Relaxed structures from a DFT study of the reaction SiH2CH3* + H* → SiH2* + CH4(g) (elimination from an adsorbed fragment; the group's CH3 leaves with the other site's H) at two bonded surface atoms (Si-SiH2CH3 and Si-H) on otherwise H-covered Si(110)

They can include metastable forms, forms that only their symmetry keeps from distorting, and reference structures, such as a clean host or a free molecule. Many lattices were held, and may come from another functional. Learned potentials proposed many of the starting structures, and made any amorphous part.

A slab (1 C, 28 H and 61 Si atoms), relaxed in r2SCAN+rVV10 with the first 24 atoms held:
90
Lattice="11.5311 0 0 0 10.8716 0 0 0 27.5" pbc="T T F"
H 0 0.499 6
H 3.844 0.499 6
H 7.687 0.499 6
H 1.922 3.578 6
H 5.766 3.578 6
H 9.609 3.578 6
H 0 5.934 6
H 3.844 5.934 6
H 7.687 5.934 6
H 1.922 9.014 6
H 5.766 9.014 6
H 9.609 9.014 6
Si 0 1.359 7.217
Si 3.844 1.359 7.217
Si 7.687 1.359 7.217
Si 1.922 2.718 7.217
Si 5.766 2.718 7.217
Si 9.609 2.718 7.217
Si 0 6.795 7.217
Si 3.844 6.795 7.217
Si 7.687 6.795 7.217
Si 1.922 8.154 7.217
Si 5.766 8.154 7.217
Si 9.609 8.154 7.217
Si 3.845 0.001 9.128
Si 7.686 0.001 9.128
Si 1.923 4.079 9.125
Si 5.765 4.075 9.137
Si 9.608 4.077 9.127
Si -0.001 5.432 9.126
Si 3.845 5.434 9.126
Si 7.686 5.433 9.126
Si 1.922 9.514 9.128
Si 5.765 9.514 9.127
Si 9.608 9.514 9.126
Si 0 10.87 9.127
Si 0.002 1.366 11.039
Si 3.846 1.361 11.045
Si 7.683 1.364 11.044
Si 1.925 2.72 11.042
Si 9.608 2.719 11.046
Si 3.844 6.793 11.043
Si 7.685 6.791 11.043
Si 11.527 6.79 11.042
Si 1.918 8.147 11.04
Si 5.765 8.15 11.042
Si 9.607 8.15 11.04
Si 5.764 2.727 11.07
Si 9.613 9.526 12.945
Si 0.002 0.007 12.952
Si 7.684 -0.001 12.954
Si 1.92 4.077 12.961
Si 5.761 4.085 13.006
Si 9.606 4.077 12.966
Si 3.839 5.44 12.966
Si 7.688 5.439 12.967
Si 11.529 5.435 12.964
Si 1.915 9.509 12.952
Si 5.766 9.506 12.961
Si 3.839 10.857 12.95
Si 3.842 1.353 14.849
Si 7.671 1.364 14.861
Si 11.527 1.367 14.865
Si 1.921 2.702 14.862
Si 5.75 2.715 14.926
Si 9.598 2.701 14.871
Si 0.001 6.811 14.866
Si 3.841 6.814 14.869
Si 7.715 6.827 14.859
Si 5.774 8.142 14.876
Si 1.92 8.154 14.867
Si 9.626 8.172 14.853
H -0.001 0.49 16.076
H 3.832 0.489 16.072
H 7.688 0.48 16.067
H 1.913 3.576 16.073
H 9.593 3.571 16.088
H 3.817 5.939 16.08
H 11.519 5.947 16.086
H 7.775 5.965 16.074
H 1.916 9.03 16.078
H 5.771 9.02 16.086
H 9.626 9.041 16.069
Si 5.566 3.624 17.095
H 6.137 4.986 17.229
H 4.115 3.714 17.41
H 7.47 2.397 18.119
H 5.985 1.443 18.212
C 6.394 2.453 18.3
H 6.237 2.797 19.326

A slab (1 C, 28 H and 61 Si atoms), relaxed in r2SCAN+rVV10 with the first 24 atoms held:
90
Lattice="11.5311 0 0 0 10.8716 0 0 0 27.5" pbc="T T F"
H 0 0.499 6
H 3.844 0.499 6
H 7.687 0.499 6
H 1.922 3.578 6
H 5.766 3.578 6
H 9.609 3.578 6
H 0 5.934 6
H 3.844 5.934 6
H 7.687 5.934 6
H 1.922 9.014 6
H 5.766 9.014 6
H 9.609 9.014 6
Si 0 1.359 7.217
Si 3.844 1.359 7.217
Si 7.687 1.359 7.217
Si 1.922 2.718 7.217
Si 5.766 2.718 7.217
Si 9.609 2.718 7.217
Si 0 6.795 7.217
Si 3.844 6.795 7.217
Si 7.687 6.795 7.217
Si 1.922 8.154 7.217
Si 5.766 8.154 7.217
Si 9.609 8.154 7.217
Si 3.844 0 9.127
Si 7.686 0.001 9.128
Si 1.922 4.077 9.127
Si 5.765 4.076 9.136
Si 9.607 4.078 9.126
Si -0.001 5.432 9.126
Si 3.843 5.433 9.126
Si 7.686 5.434 9.126
Si 1.922 9.514 9.126
Si 5.765 9.514 9.128
Si 9.607 9.514 9.127
Si 11.53 10.87 9.127
Si 3.846 1.363 11.042
Si 7.682 1.36 11.047
Si 11.526 1.366 11.038
Si 1.921 2.718 11.043
Si 9.603 2.72 11.043
Si 0 6.791 11.042
Si 3.843 6.792 11.042
Si 7.685 6.792 11.043
Si 5.764 8.15 11.043
Si 9.61 8.147 11.04
Si 1.921 8.15 11.039
Si 5.764 2.726 11.068
Si 1.913 9.525 12.943
Si 11.525 0.008 12.952
Si 1.919 4.076 12.962
Si 5.765 4.085 13.003
Si 9.607 4.076 12.962
Si 3.838 5.438 12.965
Si 7.688 5.438 12.966
Si 11.529 5.435 12.964
Si 5.762 9.502 12.964
Si 9.611 9.512 12.952
Si 3.843 10.868 12.95
Si 7.686 10.859 12.955
Si 3.85 1.362 14.855
Si 7.677 1.357 14.854
Si 11.527 1.367 14.866
Si 1.923 2.701 14.865
Si 5.767 2.717 14.924
Si 9.601 2.703 14.866
Si 3.811 6.822 14.858
Si 7.692 6.81 14.869
Si 11.527 6.814 14.865
Si 5.755 8.134 14.879
Si 1.904 8.173 14.852
Si 9.607 8.156 14.865
H 3.836 0.477 16.061
H 7.683 0.498 16.079
H 11.528 0.491 16.077
H 1.929 3.573 16.081
H 9.607 3.577 16.078
H 7.727 5.931 16.077
H 0.004 5.951 16.085
H 3.741 5.956 16.071
H 1.909 9.042 16.069
H 5.757 9.012 16.089
H 9.61 9.03 16.077
Si 5.894 3.634 17.097
H 5.503 5.062 17.177
H 7.318 3.54 17.519
H 3.771 2.673 17.968
H 5.117 1.553 18.211
C 4.827 2.606 18.245
H 4.933 2.957 19.275

A slab (1 C, 28 H and 61 Si atoms), relaxed in r2SCAN+rVV10 with the first 24 atoms held:
90
Lattice="11.5311 0 0 0 10.8716 0 0 0 27.5" pbc="T T F"
H 0 0.499 6
H 3.844 0.499 6
H 7.687 0.499 6
H 1.922 3.578 6
H 5.766 3.578 6
H 9.609 3.578 6
H 0 5.934 6
H 3.844 5.934 6
H 7.687 5.934 6
H 1.922 9.014 6
H 5.766 9.014 6
H 9.609 9.014 6
Si 0 1.359 7.217
Si 3.844 1.359 7.217
Si 7.687 1.359 7.217
Si 1.922 2.718 7.217
Si 5.766 2.718 7.217
Si 9.609 2.718 7.217
Si 0 6.795 7.217
Si 3.844 6.795 7.217
Si 7.687 6.795 7.217
Si 1.922 8.154 7.217
Si 5.766 8.154 7.217
Si 9.609 8.154 7.217
Si 3.841 0.004 9.132
Si 1.918 4.069 9.136
Si 5.762 4.077 9.125
Si 9.614 4.08 9.128
Si 0.007 5.441 9.133
Si 3.839 5.433 9.127
Si 7.686 5.43 9.115
Si 1.926 9.516 9.126
Si 5.76 9.519 9.124
Si 9.613 9.517 9.128
Si 0.003 10.87 9.128
Si 7.688 10.869 9.128
Si 7.686 1.35 11.05
Si 5.751 2.697 11.028
Si 9.611 2.704 11.033
Si 3.842 6.804 11.036
Si 7.685 6.829 11
Si 9.622 8.155 11.047
Si 3.839 1.335 11.069
Si 11.526 1.342 11.055
Si 1.923 2.703 11.055
Si 0.022 6.811 11.051
Si 1.939 8.187 11.063
Si 5.754 8.174 11.054
Si 7.683 5.388 12.847
Si 5.751 4.066 12.929
Si 9.633 4.075 12.937
Si 0.023 5.426 12.947
Si 3.83 5.428 12.937
Si 1.929 4.042 12.985
Si 9.593 9.485 12.989
Si 1.961 9.573 12.978
Si 5.729 9.552 12.969
Si 7.685 10.861 12.979
Si 11.528 10.861 12.99
Si 3.858 0.129 13.097
Si 7.608 6.81 14.668
Si 9.654 2.711 14.844
Si 3.778 6.804 14.839
Si 0.061 1.388 14.874
Si 7.705 1.404 14.852
Si 2.042 2.665 14.892
Si 5.757 2.727 14.864
Si 0.013 6.771 14.868
Si 5.701 8.141 14.867
Si 9.589 8.06 14.911
Si 1.889 8.181 14.859
Si 3.897 1.238 15.218
H 7.294 5.489 15.8
H 9.646 3.608 16.042
H 11.526 0.515 16.088
H 7.688 0.557 16.086
H 1.904 3.595 16.061
H 0.062 5.91 16.088
H 3.741 5.942 16.056
H 5.816 8.942 16.12
H 9.499 8.905 16.139
H 1.9 8.998 16.109
Si 6.436 4.269 16.508
H 5.464 5.093 17.262
H 7.493 3.804 17.442
H 4.1 2.728 18.172
H 5.599 1.765 18.251
C 4.818 2.249 18.84
H 4.301 1.489 19.425
H 5.257 2.99 19.508

A slab (24 H and 61 Si atoms), relaxed in r2SCAN+rVV10 with the first 24 atoms held:
85
Lattice="11.5311 0 0 0 10.8716 0 0 0 27.5" pbc="T T F"
H 0 0.499 6
H 3.844 0.499 6
H 7.687 0.499 6
H 1.922 3.578 6
H 5.766 3.578 6
H 9.609 3.578 6
H 0 5.934 6
H 3.844 5.934 6
H 7.687 5.934 6
H 1.922 9.014 6
H 5.766 9.014 6
H 9.609 9.014 6
Si 0 1.359 7.217
Si 3.844 1.359 7.217
Si 7.687 1.359 7.217
Si 1.922 2.718 7.217
Si 5.766 2.718 7.217
Si 9.609 2.718 7.217
Si 0 6.795 7.217
Si 3.844 6.795 7.217
Si 7.687 6.795 7.217
Si 1.922 8.154 7.217
Si 5.766 8.154 7.217
Si 9.609 8.154 7.217
Si 3.84 0.005 9.134
Si 1.919 4.067 9.136
Si 5.762 4.075 9.125
Si 9.614 4.08 9.127
Si 0.007 5.44 9.133
Si 3.839 5.433 9.126
Si 7.685 5.428 9.115
Si 1.926 9.515 9.126
Si 5.759 9.519 9.124
Si 9.613 9.518 9.127
Si 0.003 10.869 9.127
Si 7.687 10.867 9.127
Si 7.685 1.348 11.047
Si 5.75 2.695 11.026
Si 9.61 2.702 11.031
Si 0.021 6.81 11.05
Si 3.84 6.802 11.035
Si 7.683 6.83 10.999
Si 9.622 8.154 11.046
Si 3.837 1.333 11.074
Si 11.525 1.34 11.054
Si 1.922 2.703 11.055
Si 1.938 8.186 11.064
Si 5.751 8.175 11.053
Si 7.681 5.383 12.846
Si 5.748 4.063 12.926
Si 9.632 4.071 12.935
Si 0.02 5.424 12.945
Si 3.829 5.426 12.935
Si 1.927 4.041 12.985
Si 9.592 9.484 12.985
Si 1.96 9.57 12.981
Si 5.728 9.555 12.965
Si 7.685 10.86 12.976
Si 11.528 10.859 12.99
Si 3.856 0.129 13.105
Si 7.603 6.818 14.657
Si 7.702 1.401 14.849
Si 9.65 2.708 14.842
Si 3.779 6.801 14.837
Si 0.058 1.387 14.873
Si 2.039 2.665 14.892
Si 5.752 2.719 14.856
Si 0.008 6.769 14.866
Si 5.697 8.145 14.862
Si 9.586 8.06 14.91
Si 1.887 8.175 14.862
Si 3.892 1.239 15.229
H 7.254 5.48 15.809
H 9.644 3.607 16.038
H 11.521 0.513 16.085
H 7.683 0.555 16.083
H 1.897 3.596 16.059
H 0.046 5.906 16.085
H 3.755 5.942 16.056
H 5.819 8.943 16.116
H 9.494 8.905 16.137
H 1.898 8.993 16.111
Si 6.427 4.25 16.508
H 5.439 5.022 17.298
H 7.49 3.768 17.427
